Relaxed surfaces of Cu2ZnSnTe2Se2 (C2)

Miller indices refer to the conventional cell with roughly a = 13.3 Å, b = 6.0 Å, c = 6.0 Å, beta = 116.5°. A slab's termination, or an adsorbate's site, needn't be the most stable one. Unless it was free, the lattice is the bulk crystal's, which may come from another functional.

A (100) slab (6 Cu, 6 Se, 3 Sn, 6 Te and 3 Zn atoms), relaxed in r2SCAN+rVV10:
24
Lattice="5.8685 0 0 0 5.8818 0 0 0 31.9222" pbc="T T F"
Te 4.316 1.644 8.338
Cu 0.107 5.792 8.343
Se 1.629 4.169 8.549
Zn 5.856 3.038 10.035
Sn 2.937 5.813 10.074
Se 4.474 4.382 11.621
Te 1.391 1.546 11.73
Cu 5.694 0.01 13.033
Cu 3.079 2.986 12.996
Te 1.505 4.491 14.344
Se 4.312 1.442 14.382
Zn 2.915 0.147 15.961
Sn 5.849 2.83 15.961
Se 1.517 1.442 17.54
Te 4.325 4.491 17.578
Cu 0.136 0.01 18.889
Cu 2.75 2.986 18.926
Te 4.439 1.546 20.192
Se 1.355 4.382 20.301
Sn 2.893 5.813 21.848
Zn 5.842 3.038 21.887
Se 4.2 4.169 23.373
Te 1.513 1.644 23.584
Cu 5.723 5.792 23.58

A (100) slab (6 Cu, 6 Se, 3 Sn, 6 Te and 3 Zn atoms), relaxed in r2SCAN+rVV10 with the first 12 atoms held:
24
Lattice="5.8685 0 0 0 5.8818 0 0 0 30.6104" pbc="T T F"
Se 4.465 4.355 11.649
Te 1.412 1.533 11.708
Cu 5.702 0.009 13.021
Cu 3.081 2.95 13.022
Te 1.503 4.474 14.335
Se 4.318 1.414 14.395
Zn 2.915 0.118 15.962
Sn 5.849 2.818 15.962
Se 1.512 1.414 17.53
Te 4.327 4.474 17.589
Cu 0.127 0.009 18.903
Cu 2.749 2.95 18.902
Te 4.222 2.331 7.97
Se 1.237 4.653 8.434
Cu 5.527 0.418 8.82
Cu 2.226 2.643 9.499
Sn 3.098 0.01 9.878
Zn 5.717 3.134 10.003
Te 4.41 1.522 20.188
Se 1.376 4.365 20.263
Zn 5.831 3.05 21.881
Sn 2.891 5.78 21.896
Se 4.372 4.333 23.325
Te 1.337 1.489 23.485

A (111) slab (8 Cu, 8 Se, 4 Sn, 8 Te and 4 Zn atoms), relaxed in r2SCAN+rVV10 with the first 16 atoms held:
32
Lattice="7.1925 0 0 -0.0267 8.3087 0 0 0 25.4985" pbc="T T F"
Te 0.093 8.225 10.537
Se 3.446 2.064 10.604
Se 0.058 4.239 10.571
Te 3.481 6.219 10.776
Sn 5.922 2.16 11.398
Cu 2.309 4.033 11.384
Zn 6.007 6.143 11.538
Cu 2.45 0.1 11.565
Te 2.498 4.069 13.934
Se 2.463 0.083 13.968
Se 5.824 6.217 14.001
Te 5.886 2.062 14.173
Sn 1.108 6.312 14.795
Cu 4.688 8.186 14.781
Zn 1.22 1.987 14.935
Cu 4.829 4.252 14.962
Te 4.861 4.035 7.035
Se 4.796 0.017 7.189
Se 1.007 6.185 7.233
Te 1.065 2.021 7.33
Sn 3.477 6.25 7.973
Cu 7.058 8.156 7.967
Zn 3.567 1.964 8.085
Cu 0.025 4.2 8.127
Te 4.813 0.074 17.379
Se 1.188 2.113 17.374
Se 4.784 4.066 17.38
Cu 7.081 4.019 17.578
Zn 3.688 6.125 17.634
Te 1.105 6.192 17.646
Cu 0.078 0.122 17.673
Sn 3.445 2.191 18.818

A (31-1) slab (8 Cu, 8 Se, 4 Sn, 8 Te and 4 Zn atoms), relaxed in r2SCAN+rVV10 with the first 16 atoms held:
32
Lattice="7.2084 0 0 -0.005 8.3087 0 0 0 25.4788" pbc="T T F"
Cu 4.863 4.043 10.529
Sn 1.248 6.324 10.544
Cu 4.738 0.109 10.711
Zn 1.152 1.999 10.683
Se 5.977 2.071 11.334
Te 5.829 6.225 11.437
Se 2.477 0.091 11.526
Te 2.523 4.077 11.56
Sn 6.056 2.159 13.933
Cu 2.458 8.186 13.919
Cu 2.333 4.253 14.1
Zn 5.955 6.142 14.072
Se 3.573 6.215 14.723
Te 3.429 2.06 14.826
Se 0.072 4.235 14.915
Te 0.118 8.221 14.949
Sn 3.666 2.209 6.565
Cu 0.079 8.217 7.796
Cu 7.116 4.236 7.882
Zn 3.626 6.144 7.856
Se 1.197 6.188 7.887
Te 1.185 2.109 8.026
Te 4.834 0.055 8.117
Se 4.814 4.117 8.112
Cu 0.053 3.998 17.34
Sn 3.603 6.282 17.359
Cu 7.117 0.129 17.503
Zn 3.479 1.994 17.523
Se 1.128 2.049 18.082
Se 4.819 0.053 18.256
Te 0.99 6.215 18.259
Te 4.891 4.065 18.404

A (11-1) slab (6 Cu, 6 Se, 3 Sn, 6 Te and 3 Zn atoms), relaxed in r2SCAN+rVV10 with the first 8 atoms held:
24
Lattice="7.1925 0 0 -2.4093 6.7938 0 0 0 24.8698" pbc="T T F"
Sn 1.213 1.764 11.294
Se 3.689 2.559 11.39
Te -1.16 5.784 11.39
Zn 3.506 5.022 11.465
Cu 4.684 1.597 13.354
Se 2.263 5.987 13.37
Te -0.178 2.624 13.538
Cu 0.011 5.174 13.575
Sn 3.53 5.264 6.892
Te 3.79 2.41 7.116
Se -1.09 5.856 7.202
Zn 1.523 1.367 7.762
Se -0.093 2.583 9.188
Cu -0.069 5.023 9.188
Cu 4.799 1.769 9.38
Te 2.287 6 9.374
Te 3.555 2.383 15.492
Sn 3.53 5.173 15.515
Se -1.183 6.005 15.507
Zn 0.996 1.688 15.789
Cu 0.159 4.779 16.983
Cu 5.246 1.574 17.137
Se 0.019 2.587 17.745
Te 2.238 6.002 17.784
